Relaxed structures from a DFT study of an adlayer of atomic Zn on Mo(110)

They can include metastable forms and reference structures, such as a clean host or a free molecule. Learned potentials proposed many of the starting structures, and made any amorphous part.

A slab (Mo64Zn), relaxed in rev-vdW-DF2 with the first 32 atoms held:
65
Lattice="10.9074 0 0 -3.6358 10.2836 0 0 0 22.5" pbc="T T F"
Mo 0 0 6
Mo 2.727 0 6
Mo 5.454 0 6
Mo 8.181 0 6
Mo -0.909 2.571 6
Mo 1.818 2.571 6
Mo 4.545 2.571 6
Mo 7.272 2.571 6
Mo -1.818 5.142 6
Mo 0.909 5.142 6
Mo 3.636 5.142 6
Mo 6.363 5.142 6
Mo -2.727 7.713 6
Mo 0 7.713 6
Mo 2.727 7.713 6
Mo 5.454 7.713 6
Mo 0.909 1.285 8.226
Mo 3.636 1.285 8.226
Mo 6.363 1.285 8.226
Mo 9.089 1.285 8.226
Mo 0 3.856 8.226
Mo 2.727 3.856 8.226
Mo 5.454 3.856 8.226
Mo 8.181 3.856 8.226
Mo -0.909 6.427 8.226
Mo 1.818 6.427 8.226
Mo 4.545 6.427 8.226
Mo 7.272 6.427 8.226
Mo -1.818 8.998 8.226
Mo 0.909 8.998 8.226
Mo 3.636 8.998 8.226
Mo 6.363 8.998 8.226
Mo 2.727 0 10.461
Mo 8.181 0 10.46
Mo 10.901 0.001 10.46
Mo -0.901 2.565 10.471
Mo 1.814 2.577 10.46
Mo 4.55 2.579 10.451
Mo 7.276 2.569 10.465
Mo -1.815 5.139 10.465
Mo 0.909 5.142 10.46
Mo 3.633 5.145 10.465
Mo 6.363 5.142 10.465
Mo 0.004 7.707 10.46
Mo 2.719 7.718 10.471
Mo 5.45 7.714 10.465
Mo 8.175 7.705 10.451
Mo 1.824 10.282 10.46
Mo 0.908 1.286 12.64
Mo 3.661 1.321 12.583
Mo 6.38 1.279 12.604
Mo 9.09 1.287 12.605
Mo -0.001 3.855 12.605
Mo 2.715 3.87 12.604
Mo 5.457 3.861 12.599
Mo 8.174 3.861 12.606
Mo -0.897 6.414 12.604
Mo 1.819 6.428 12.605
Mo 4.552 6.422 12.606
Mo 7.269 6.423 12.599
Mo -1.843 8.963 12.583
Mo 0.91 8.997 12.64
Mo 3.635 8.996 12.605
Mo 6.346 9.005 12.604
Zn 2.728 -0.001 14.641

A slab (Mo64Zn), relaxed in rev-vdW-DF2 with the first 32 atoms held:
65
Lattice="10.9074 0 0 -3.6358 10.2836 0 0 0 22.5" pbc="T T F"
Mo 0 0 6
Mo 2.727 0 6
Mo 5.454 0 6
Mo 8.181 0 6
Mo -0.909 2.571 6
Mo 1.818 2.571 6
Mo 4.545 2.571 6
Mo 7.272 2.571 6
Mo -1.818 5.142 6
Mo 0.909 5.142 6
Mo 3.636 5.142 6
Mo 6.363 5.142 6
Mo -2.727 7.713 6
Mo 0 7.713 6
Mo 2.727 7.713 6
Mo 5.454 7.713 6
Mo 0.909 1.285 8.226
Mo 3.636 1.285 8.226
Mo 6.363 1.285 8.226
Mo 9.089 1.285 8.226
Mo 0 3.856 8.226
Mo 2.727 3.856 8.226
Mo 5.454 3.856 8.226
Mo 8.181 3.856 8.226
Mo -0.909 6.427 8.226
Mo 1.818 6.427 8.226
Mo 4.545 6.427 8.226
Mo 7.272 6.427 8.226
Mo -1.818 8.998 8.226
Mo 0.909 8.998 8.226
Mo 3.636 8.998 8.226
Mo 6.363 8.998 8.226
Mo 2.719 0.005 10.47
Mo 5.45 0.001 10.466
Mo -0.909 2.571 10.461
Mo 1.825 2.569 10.46
Mo 4.544 2.571 10.461
Mo 7.265 2.573 10.46
Mo 0.915 5.149 10.452
Mo 3.639 5.14 10.465
Mo 6.37 5.136 10.471
Mo 9.085 5.148 10.459
Mo -2.726 7.712 10.461
Mo -0.003 7.716 10.466
Mo 2.727 7.713 10.465
Mo 5.456 7.71 10.467
Mo -3.632 10.278 10.46
Mo 4.539 10.277 10.451
Mo 0.91 1.284 12.64
Mo 3.634 1.285 12.606
Mo 6.346 1.292 12.604
Mo 9.064 1.25 12.583
Mo 2.744 3.849 12.605
Mo 0.025 3.892 12.582
Mo 5.454 3.858 12.606
Mo 8.18 3.857 12.64
Mo -0.921 6.441 12.605
Mo 1.821 6.431 12.599
Mo 4.538 6.434 12.606
Mo 7.271 6.425 12.606
Mo -1.817 8.999 12.606
Mo 0.916 8.993 12.606
Mo 3.632 8.994 12.6
Mo 6.375 8.985 12.604
Zn -0.904 2.568 14.64

A slab (Mo64Zn3), relaxed in rev-vdW-DF2 with the first 32 atoms held:
67
Lattice="10.9074 0 0 -3.6358 10.2836 0 0 0 22.5" pbc="T T F"
Mo 0 0 6
Mo 2.727 0 6
Mo 5.454 0 6
Mo 8.181 0 6
Mo -0.909 2.571 6
Mo 1.818 2.571 6
Mo 4.545 2.571 6
Mo 7.272 2.571 6
Mo -1.818 5.142 6
Mo 0.909 5.142 6
Mo 3.636 5.142 6
Mo 6.363 5.142 6
Mo -2.727 7.713 6
Mo 0 7.713 6
Mo 2.727 7.713 6
Mo 5.454 7.713 6
Mo 0.909 1.285 8.226
Mo 3.636 1.285 8.226
Mo 6.363 1.285 8.226
Mo 9.089 1.285 8.226
Mo 0 3.856 8.226
Mo 2.727 3.856 8.226
Mo 5.454 3.856 8.226
Mo 8.181 3.856 8.226
Mo -0.909 6.427 8.226
Mo 1.818 6.427 8.226
Mo 4.545 6.427 8.226
Mo 7.272 6.427 8.226
Mo -1.818 8.998 8.226
Mo 0.909 8.998 8.226
Mo 3.636 8.998 8.226
Mo 6.363 8.998 8.226
Mo 3.636 5.142 10.45
Mo 0 0 10.464
Mo 2.72 0.004 10.465
Mo 5.454 0 10.47
Mo 1.807 2.577 10.469
Mo 4.522 2.565 10.452
Mo 7.26 2.559 10.459
Mo 9.985 2.571 10.464
Mo -1.818 5.142 10.457
Mo 0.915 5.143 10.457
Mo 6.356 5.141 10.457
Mo -2.714 7.713 10.464
Mo 0.012 7.724 10.459
Mo 2.749 7.719 10.452
Mo 5.465 7.706 10.469
Mo 4.551 10.28 10.465
Mo 0.917 1.272 12.612
Mo 3.635 1.288 12.599
Mo 6.378 1.266 12.61
Mo 9.093 1.262 12.616
Mo -0.048 3.81 12.638
Mo 5.384 3.822 12.586
Mo 8.13 3.789 12.618
Mo -0.858 6.495 12.619
Mo 1.888 6.461 12.587
Mo 7.319 6.473 12.638
Mo -1.821 9.022 12.616
Mo 0.894 9.018 12.61
Mo 3.636 8.995 12.599
Mo 6.355 9.012 12.611
Mo 2.683 3.886 12.669
Mo 4.588 6.398 12.669
Zn 6.405 5.059 14.642
Zn 0.86 5.23 14.642
Zn 9.086 5.146 14.653

A slab (Mo64Zn3), relaxed in rev-vdW-DF2 with the first 32 atoms held:
67
Lattice="10.9074 0 0 -3.6358 10.2836 0 0 0 22.5" pbc="T T F"
Mo 0 0 6
Mo 2.727 0 6
Mo 5.454 0 6
Mo 8.181 0 6
Mo -0.909 2.571 6
Mo 1.818 2.571 6
Mo 4.545 2.571 6
Mo 7.272 2.571 6
Mo -1.818 5.142 6
Mo 0.909 5.142 6
Mo 3.636 5.142 6
Mo 6.363 5.142 6
Mo -2.727 7.713 6
Mo 0 7.713 6
Mo 2.727 7.713 6
Mo 5.454 7.713 6
Mo 0.909 1.285 8.226
Mo 3.636 1.285 8.226
Mo 6.363 1.285 8.226
Mo 9.089 1.285 8.226
Mo 0 3.856 8.226
Mo 2.727 3.856 8.226
Mo 5.454 3.856 8.226
Mo 8.181 3.856 8.226
Mo -0.909 6.427 8.226
Mo 1.818 6.427 8.226
Mo 4.545 6.427 8.226
Mo 7.272 6.427 8.226
Mo -1.818 8.998 8.226
Mo 0.909 8.998 8.226
Mo 3.636 8.998 8.226
Mo 6.363 8.998 8.226
Mo 2.739 7.719 10.448
Mo 4.543 10.27 10.45
Mo 2.718 0.009 10.469
Mo 5.446 0.005 10.467
Mo 1.819 2.571 10.459
Mo 4.533 2.576 10.468
Mo 7.26 2.56 10.455
Mo 9.991 2.565 10.454
Mo 3.642 5.14 10.464
Mo 6.366 5.137 10.467
Mo 9.081 5.148 10.454
Mo 0.912 5.151 10.454
Mo -2.722 7.71 10.468
Mo 0.006 7.728 10.455
Mo 5.467 7.704 10.468
Mo -3.631 10.279 10.464
Mo 9.072 1.23 12.601
Mo 3.62 1.296 12.608
Mo 6.357 1.28 12.606
Mo 0.014 3.846 12.58
Mo 8.126 3.79 12.619
Mo 5.42 3.865 12.615
Mo 4.572 6.414 12.617
Mo -0.864 6.5 12.62
Mo 1.865 6.462 12.602
Mo -1.836 9.026 12.615
Mo 0.912 9.004 12.606
Mo 3.625 9.006 12.588
Mo 6.385 8.977 12.618
Mo 0.899 1.268 12.65
Mo 2.74 3.872 12.651
Mo 7.282 6.419 12.665
Zn 8.965 5.228 14.649
Zn 9.918 2.636 14.656
Zn 0.82 5.196 14.657

A slab (Mo64Zn3), relaxed in rev-vdW-DF2 with the first 32 atoms held:
67
Lattice="10.9074 0 0 -3.6358 10.2836 0 0 0 22.5" pbc="T T F"
Mo 0 0 6
Mo 2.727 0 6
Mo 5.454 0 6
Mo 8.181 0 6
Mo -0.909 2.571 6
Mo 1.818 2.571 6
Mo 4.545 2.571 6
Mo 7.272 2.571 6
Mo -1.818 5.142 6
Mo 0.909 5.142 6
Mo 3.636 5.142 6
Mo 6.363 5.142 6
Mo -2.727 7.713 6
Mo 0 7.713 6
Mo 2.727 7.713 6
Mo 5.454 7.713 6
Mo 0.909 1.285 8.226
Mo 3.636 1.285 8.226
Mo 6.363 1.285 8.226
Mo 9.089 1.285 8.226
Mo 0 3.856 8.226
Mo 2.727 3.856 8.226
Mo 5.454 3.856 8.226
Mo 8.181 3.856 8.226
Mo -0.909 6.427 8.226
Mo 1.818 6.427 8.226
Mo 4.545 6.427 8.226
Mo 7.272 6.427 8.226
Mo -1.818 8.998 8.226
Mo 0.909 8.998 8.226
Mo 3.636 8.998 8.226
Mo 6.363 8.998 8.226
Mo 6.375 5.16 10.447
Mo -0.006 7.696 10.446
Mo 7.257 10.273 10.446
Mo 5.447 0.002 10.469
Mo 8.171 0.007 10.47
Mo -0.909 2.572 10.457
Mo 1.822 2.565 10.469
Mo 4.548 2.576 10.459
Mo 7.279 2.576 10.454
Mo -1.804 5.13 10.473
Mo 0.919 5.135 10.47
Mo 3.638 5.15 10.454
Mo -2.725 7.715 10.467
Mo 2.728 7.713 10.457
Mo 5.438 7.722 10.473
Mo -0.916 10.273 10.459
Mo 0.853 1.242 12.588
Mo 9.084 1.297 12.617
Mo 6.399 1.361 12.645
Mo 2.785 3.916 12.645
Mo 5.501 3.924 12.577
Mo 8.216 3.852 12.614
Mo -0.911 6.427 12.602
Mo 1.831 6.426 12.617
Mo 7.27 6.426 12.596
Mo 4.529 6.459 12.614
Mo 0.887 8.932 12.589
Mo -1.831 8.98 12.613
Mo 6.363 8.996 12.602
Mo 3.569 1.192 12.663
Mo 0.019 3.838 12.665
Mo 3.612 9.01 12.665
Zn 1.824 2.539 14.64
Zn 4.571 2.607 14.624
Zn 1.788 10.278 14.64

A slab (Mo64Zn3), relaxed in rev-vdW-DF2 with the first 32 atoms held:
67
Lattice="10.9074 0 0 -3.6358 10.2836 0 0 0 22.5" pbc="T T F"
Mo 0 0 6
Mo 2.727 0 6
Mo 5.454 0 6
Mo 8.181 0 6
Mo -0.909 2.571 6
Mo 1.818 2.571 6
Mo 4.545 2.571 6
Mo 7.272 2.571 6
Mo -1.818 5.142 6
Mo 0.909 5.142 6
Mo 3.636 5.142 6
Mo 6.363 5.142 6
Mo -2.727 7.713 6
Mo 0 7.713 6
Mo 2.727 7.713 6
Mo 5.454 7.713 6
Mo 0.909 1.285 8.226
Mo 3.636 1.285 8.226
Mo 6.363 1.285 8.226
Mo 9.089 1.285 8.226
Mo 0 3.856 8.226
Mo 2.727 3.856 8.226
Mo 5.454 3.856 8.226
Mo 8.181 3.856 8.226
Mo -0.909 6.427 8.226
Mo 1.818 6.427 8.226
Mo 4.545 6.427 8.226
Mo 7.272 6.427 8.226
Mo -1.818 8.998 8.226
Mo 0.909 8.998 8.226
Mo 3.636 8.998 8.226
Mo 6.363 8.998 8.226
Mo 4.539 2.559 10.447
Mo 3.637 5.149 10.447
Mo 0.009 7.725 10.448
Mo 2.725 -0.001 10.463
Mo 5.451 0.004 10.475
Mo 1.807 2.58 10.469
Mo 7.266 2.564 10.454
Mo 9.986 2.575 10.464
Mo -1.804 5.138 10.466
Mo 0.91 5.145 10.454
Mo 6.358 5.139 10.461
Mo -2.719 7.719 10.456
Mo 2.737 7.707 10.475
Mo 5.459 7.71 10.471
Mo 4.545 10.281 10.465
Mo 7.266 10.28 10.45
Mo 0.892 1.25 12.593
Mo 3.635 1.28 12.641
Mo 6.367 1.268 12.609
Mo 9.09 1.278 12.612
Mo 5.415 3.817 12.59
Mo 8.136 3.798 12.625
Mo 2.731 3.894 12.593
Mo 1.835 6.424 12.608
Mo -0.864 6.472 12.588
Mo 7.306 6.486 12.629
Mo -1.809 9.002 12.612
Mo 0.9 9.008 12.606
Mo 3.643 8.992 12.613
Mo 6.347 9.013 12.606
Mo -0.018 3.885 12.714
Mo 4.568 6.415 12.666
Zn -1.779 5.133 14.643
Zn 6.368 5.133 14.646
Zn 1.669 2.644 14.662

A slab (Mo64Zn6), relaxed in rev-vdW-DF2 with the first 32 atoms held:
70
Lattice="10.9074 0 0 -3.6358 10.2836 0 0 0 22.5" pbc="T T F"
Mo 0 0 6
Mo 2.727 0 6
Mo 5.454 0 6
Mo 8.181 0 6
Mo -0.909 2.571 6
Mo 1.818 2.571 6
Mo 4.545 2.571 6
Mo 7.272 2.571 6
Mo -1.818 5.142 6
Mo 0.909 5.142 6
Mo 3.636 5.142 6
Mo 6.363 5.142 6
Mo -2.727 7.713 6
Mo 0 7.713 6
Mo 2.727 7.713 6
Mo 5.454 7.713 6
Mo 0.909 1.285 8.226
Mo 3.636 1.285 8.226
Mo 6.363 1.285 8.226
Mo 9.089 1.285 8.226
Mo 0 3.856 8.226
Mo 2.727 3.856 8.226
Mo 5.454 3.856 8.226
Mo 8.181 3.856 8.226
Mo -0.909 6.427 8.226
Mo 1.818 6.427 8.226
Mo 4.545 6.427 8.226
Mo 7.272 6.427 8.226
Mo -1.818 8.998 8.226
Mo 0.909 8.998 8.226
Mo 3.636 8.998 8.226
Mo 6.363 8.998 8.226
Mo 4.544 2.561 10.448
Mo 7.279 2.559 10.444
Mo 0.011 7.726 10.446
Mo 2.701 0.008 10.464
Mo 5.432 -0.001 10.463
Mo 10.887 0.003 10.464
Mo -0.907 2.57 10.453
Mo 1.811 2.578 10.475
Mo -1.798 5.143 10.466
Mo 0.927 5.143 10.462
Mo 3.648 5.148 10.454
Mo 6.372 5.144 10.453
Mo -2.721 7.723 10.456
Mo 2.736 7.705 10.474
Mo 5.462 7.707 10.483
Mo 4.525 10.273 10.461
Mo 0.821 1.239 12.646
Mo 6.288 1.228 12.641
Mo 9.004 1.217 12.643
Mo 8.206 3.843 12.582
Mo 2.758 3.91 12.616
Mo 5.474 3.852 12.577
Mo 1.851 6.428 12.621
Mo -0.875 6.48 12.6
Mo -1.829 8.995 12.613
Mo 0.903 8.996 12.589
Mo 3.651 8.974 12.616
Mo 6.351 8.986 12.623
Mo 3.577 1.26 12.671
Mo 0.065 3.95 12.687
Mo 4.575 6.424 12.68
Mo 7.317 6.475 12.668
Zn -0.855 2.509 14.687
Zn 1.866 2.519 14.68
Zn 7.351 2.475 14.711
Zn 4.607 2.614 14.712
Zn -1.796 5.147 14.672
Zn 6.352 5.088 14.699

A slab (Mo64Zn6), relaxed in rev-vdW-DF2 with the first 32 atoms held:
70
Lattice="10.9074 0 0 -3.6358 10.2836 0 0 0 22.5" pbc="T T F"
Mo 0 0 6
Mo 2.727 0 6
Mo 5.454 0 6
Mo 8.181 0 6
Mo -0.909 2.571 6
Mo 1.818 2.571 6
Mo 4.545 2.571 6
Mo 7.272 2.571 6
Mo -1.818 5.142 6
Mo 0.909 5.142 6
Mo 3.636 5.142 6
Mo 6.363 5.142 6
Mo -2.727 7.713 6
Mo 0 7.713 6
Mo 2.727 7.713 6
Mo 5.454 7.713 6
Mo 0.909 1.285 8.226
Mo 3.636 1.285 8.226
Mo 6.363 1.285 8.226
Mo 9.089 1.285 8.226
Mo 0 3.856 8.226
Mo 2.727 3.856 8.226
Mo 5.454 3.856 8.226
Mo 8.181 3.856 8.226
Mo -0.909 6.427 8.226
Mo 1.818 6.427 8.226
Mo 4.545 6.427 8.226
Mo 7.272 6.427 8.226
Mo -1.818 8.998 8.226
Mo 0.909 8.998 8.226
Mo 3.636 8.998 8.226
Mo 6.363 8.998 8.226
Mo 8.178 0.002 10.45
Mo -0.908 2.576 10.447
Mo 0.903 5.146 10.435
Mo 2.722 7.71 10.447
Mo 0.011 0.007 10.452
Mo 5.451 0.001 10.475
Mo 1.833 2.576 10.456
Mo 4.554 2.565 10.465
Mo 7.27 2.573 10.475
Mo 3.636 5.126 10.456
Mo 6.365 5.141 10.473
Mo 9.076 5.151 10.467
Mo -2.72 7.708 10.455
Mo -0.013 7.722 10.467
Mo 5.45 7.7 10.452
Mo -0.907 10.282 10.473
Mo 0.956 1.306 12.641
Mo 3.665 1.268 12.619
Mo 9.089 1.309 12.624
Mo 2.751 3.839 12.613
Mo 5.48 3.835 12.619
Mo 0 3.868 12.596
Mo 8.159 3.88 12.65
Mo 1.807 6.424 12.596
Mo 4.541 6.376 12.641
Mo -0.978 6.476 12.628
Mo 0.88 9.011 12.65
Mo 3.613 8.991 12.624
Mo 6.371 8.992 12.565
Mo 6.356 1.29 12.666
Mo 7.271 6.404 12.659
Mo -1.796 9.007 12.659
Zn 8.152 0.02 14.709
Zn -0.736 2.558 14.697
Zn 0.879 5.163 14.671
Zn 2.797 7.553 14.697
Zn 5.549 7.734 14.684
Zn 7.284 10.187 14.684

A slab (Mo64Zn6), relaxed in rev-vdW-DF2 with the first 32 atoms held:
70
Lattice="10.9074 0 0 -3.6358 10.2836 0 0 0 22.5" pbc="T T F"
Mo 0 0 6
Mo 2.727 0 6
Mo 5.454 0 6
Mo 8.181 0 6
Mo -0.909 2.571 6
Mo 1.818 2.571 6
Mo 4.545 2.571 6
Mo 7.272 2.571 6
Mo -1.818 5.142 6
Mo 0.909 5.142 6
Mo 3.636 5.142 6
Mo 6.363 5.142 6
Mo -2.727 7.713 6
Mo 0 7.713 6
Mo 2.727 7.713 6
Mo 5.454 7.713 6
Mo 0.909 1.285 8.226
Mo 3.636 1.285 8.226
Mo 6.363 1.285 8.226
Mo 9.089 1.285 8.226
Mo 0 3.856 8.226
Mo 2.727 3.856 8.226
Mo 5.454 3.856 8.226
Mo 8.181 3.856 8.226
Mo -0.909 6.427 8.226
Mo 1.818 6.427 8.226
Mo 4.545 6.427 8.226
Mo 7.272 6.427 8.226
Mo -1.818 8.998 8.226
Mo 0.909 8.998 8.226
Mo 3.636 8.998 8.226
Mo 6.363 8.998 8.226
Mo 4.542 2.561 10.446
Mo 3.638 5.152 10.446
Mo 5.449 0.005 10.48
Mo 1.806 2.563 10.458
Mo 7.269 2.566 10.453
Mo 9.994 2.572 10.466
Mo -1.813 5.141 10.466
Mo 0.911 5.147 10.453
Mo 6.374 5.149 10.458
Mo -2.716 7.715 10.457
Mo 0.016 7.722 10.45
Mo 2.732 7.707 10.48
Mo 5.473 7.714 10.469
Mo -0.928 10.282 10.469
Mo 4.528 10.275 10.45
Mo 7.261 10.281 10.457
Mo 9.034 1.233 12.589
Mo 5.457 3.838 12.567
Mo 2.724 3.875 12.567
Mo -0.854 6.479 12.589
Mo -1.835 9.009 12.615
Mo 0.927 8.975 12.611
Mo 3.617 9.022 12.612
Mo 6.38 8.987 12.615
Mo 3.59 1.241 12.659
Mo 0.856 1.252 12.67
Mo 6.316 1.273 12.674
Mo 8.164 3.768 12.661
Mo 0.017 3.945 12.661
Mo 1.865 6.44 12.675
Mo 4.591 6.472 12.659
Mo 7.325 6.461 12.67
Zn -0.884 2.528 14.654
Zn 1.858 2.632 14.7
Zn 4.594 2.588 14.698
Zn 3.589 5.124 14.697
Zn 6.324 5.08 14.701
Zn 9.064 5.185 14.655

A slab (Mo64Zn6), relaxed in rev-vdW-DF2 with the first 32 atoms held:
70
Lattice="10.9074 0 0 -3.6358 10.2836 0 0 0 22.5" pbc="T T F"
Mo 0 0 6
Mo 2.727 0 6
Mo 5.454 0 6
Mo 8.181 0 6
Mo -0.909 2.571 6
Mo 1.818 2.571 6
Mo 4.545 2.571 6
Mo 7.272 2.571 6
Mo -1.818 5.142 6
Mo 0.909 5.142 6
Mo 3.636 5.142 6
Mo 6.363 5.142 6
Mo -2.727 7.713 6
Mo 0 7.713 6
Mo 2.727 7.713 6
Mo 5.454 7.713 6
Mo 0.909 1.285 8.226
Mo 3.636 1.285 8.226
Mo 6.363 1.285 8.226
Mo 9.089 1.285 8.226
Mo 0 3.856 8.226
Mo 2.727 3.856 8.226
Mo 5.454 3.856 8.226
Mo 8.181 3.856 8.226
Mo -0.909 6.427 8.226
Mo 1.818 6.427 8.226
Mo 4.545 6.427 8.226
Mo 7.272 6.427 8.226
Mo -1.818 8.998 8.226
Mo 0.909 8.998 8.226
Mo 3.636 8.998 8.226
Mo 6.363 8.998 8.226
Mo 5.436 0.003 10.464
Mo 10.889 0.003 10.464
Mo -0.9 2.563 10.45
Mo 1.814 2.568 10.459
Mo 4.554 2.563 10.45
Mo 7.268 2.569 10.459
Mo -1.8 5.142 10.459
Mo 0.922 5.147 10.456
Mo 3.654 5.142 10.459
Mo 6.376 5.147 10.456
Mo 0.013 7.719 10.458
Mo 2.725 7.711 10.471
Mo 5.467 7.719 10.458
Mo 8.179 7.711 10.471
Mo -0.934 10.281 10.46
Mo 4.52 10.281 10.46
Mo 3.56 1.224 12.63
Mo 9.014 1.224 12.63
Mo 0.049 3.928 12.649
Mo 2.754 3.856 12.585
Mo 5.503 3.928 12.649
Mo 8.208 3.856 12.585
Mo -0.886 6.468 12.614
Mo 4.568 6.468 12.614
Mo -1.841 9.001 12.617
Mo 0.92 8.97 12.606
Mo 3.613 9.001 12.617
Mo 6.373 8.97 12.606
Mo 0.835 1.248 12.668
Mo 6.288 1.248 12.668
Mo 1.844 6.434 12.666
Mo 7.298 6.435 12.666
Zn -0.841 2.476 14.685
Zn 4.613 2.476 14.685
Zn 1.872 2.595 14.708
Zn 7.325 2.595 14.709
Zn -1.776 5.082 14.676
Zn 3.678 5.082 14.676

A slab (Mo64Zn9), relaxed in rev-vdW-DF2 with the first 32 atoms held:
73
Lattice="10.9074 0 0 -3.6358 10.2836 0 0 0 22.5" pbc="T T F"
Mo 0 0 6
Mo 2.727 0 6
Mo 5.454 0 6
Mo 8.181 0 6
Mo -0.909 2.571 6
Mo 1.818 2.571 6
Mo 4.545 2.571 6
Mo 7.272 2.571 6
Mo -1.818 5.142 6
Mo 0.909 5.142 6
Mo 3.636 5.142 6
Mo 6.363 5.142 6
Mo -2.727 7.713 6
Mo 0 7.713 6
Mo 2.727 7.713 6
Mo 5.454 7.713 6
Mo 0.909 1.285 8.226
Mo 3.636 1.285 8.226
Mo 6.363 1.285 8.226
Mo 9.089 1.285 8.226
Mo 0 3.856 8.226
Mo 2.727 3.856 8.226
Mo 5.454 3.856 8.226
Mo 8.181 3.856 8.226
Mo -0.909 6.427 8.226
Mo 1.818 6.427 8.226
Mo 4.545 6.427 8.226
Mo 7.272 6.427 8.226
Mo -1.818 8.998 8.226
Mo 0.909 8.998 8.226
Mo 3.636 8.998 8.226
Mo 6.363 8.998 8.226
Mo 1.807 2.579 10.444
Mo 9.986 2.573 10.442
Mo -1.814 5.142 10.44
Mo 1.805 10.273 10.449
Mo 2.728 0.013 10.462
Mo 4.536 2.565 10.468
Mo 7.261 2.558 10.47
Mo 3.648 5.149 10.47
Mo 6.365 5.135 10.456
Mo 0.9 5.162 10.452
Mo -2.707 7.714 10.466
Mo 0.003 7.721 10.474
Mo 2.746 7.717 10.461
Mo 5.468 7.702 10.453
Mo 4.548 10.269 10.467
Mo 7.258 10.282 10.473
Mo 0.898 1.321 12.603
Mo 6.321 1.253 12.609
Mo 2.708 3.844 12.6
Mo 8.184 3.842 12.596
Mo -0.029 3.886 12.578
Mo 7.307 6.41 12.59
Mo 1.878 6.467 12.649
Mo 0.896 9.028 12.607
Mo 3.653 8.985 12.61
Mo 9.036 1.208 12.702
Mo 3.629 1.283 12.663
Mo 5.433 3.787 12.707
Mo 4.583 6.44 12.664
Mo -0.837 6.506 12.702
Mo -1.793 9.033 12.662
Mo 6.344 8.975 12.654
Zn 0.102 0.043 14.729
Zn 1.79 2.608 14.736
Zn 7.283 2.567 14.7
Zn 3.589 5.056 14.731
Zn 0.835 5.201 14.733
Zn 6.336 5.235 14.746
Zn 8.085 7.693 14.732
Zn -0.908 2.598 14.765
Zn 9.051 5.151 14.769

A slab (Mo64Zn9), relaxed in rev-vdW-DF2 with the first 32 atoms held:
73
Lattice="10.9074 0 0 -3.6358 10.2836 0 0 0 22.5" pbc="T T F"
Mo 0 0 6
Mo 2.727 0 6
Mo 5.454 0 6
Mo 8.181 0 6
Mo -0.909 2.571 6
Mo 1.818 2.571 6
Mo 4.545 2.571 6
Mo 7.272 2.571 6
Mo -1.818 5.142 6
Mo 0.909 5.142 6
Mo 3.636 5.142 6
Mo 6.363 5.142 6
Mo -2.727 7.713 6
Mo 0 7.713 6
Mo 2.727 7.713 6
Mo 5.454 7.713 6
Mo 0.909 1.285 8.226
Mo 3.636 1.285 8.226
Mo 6.363 1.285 8.226
Mo 9.089 1.285 8.226
Mo 0 3.856 8.226
Mo 2.727 3.856 8.226
Mo 5.454 3.856 8.226
Mo 8.181 3.856 8.226
Mo -0.909 6.427 8.226
Mo 1.818 6.427 8.226
Mo 4.545 6.427 8.226
Mo 7.272 6.427 8.226
Mo -1.818 8.998 8.226
Mo 0.909 8.998 8.226
Mo 3.636 8.998 8.226
Mo 6.363 8.998 8.226
Mo 1.813 2.572 10.442
Mo 9.986 2.569 10.45
Mo 6.365 5.129 10.45
Mo 5.456 7.709 10.442
Mo 1.81 10.273 10.446
Mo 2.733 0.011 10.465
Mo 10.901 0.009 10.46
Mo 4.542 2.563 10.47
Mo 7.27 2.568 10.481
Mo -1.817 5.144 10.454
Mo 3.646 5.139 10.46
Mo 0.908 5.162 10.459
Mo -2.708 7.718 10.458
Mo -0.003 7.708 10.488
Mo 2.735 7.722 10.465
Mo 4.538 10.278 10.47
Mo 6.326 1.233 12.604
Mo 0.894 1.289 12.623
Mo 3.627 1.283 12.647
Mo -0.014 3.886 12.566
Mo 2.739 3.852 12.618
Mo 4.553 6.416 12.624
Mo 7.303 6.424 12.565
Mo 0.913 9.004 12.614
Mo 3.637 8.988 12.646
Mo 6.354 9.008 12.618
Mo 9.031 1.256 12.697
Mo 5.446 3.79 12.697
Mo 8.21 3.896 12.657
Mo -0.875 6.473 12.745
Mo 1.827 6.465 12.658
Mo -1.785 9.019 12.658
Zn 1.834 2.558 14.729
Zn 7.268 2.55 14.687
Zn -0.887 2.663 14.732
Zn 0.837 5.113 14.712
Zn 3.642 5.131 14.74
Zn 6.463 5.179 14.731
Zn 8.197 7.623 14.711
Zn 5.458 7.709 14.73
Zn -3.629 10.274 14.74
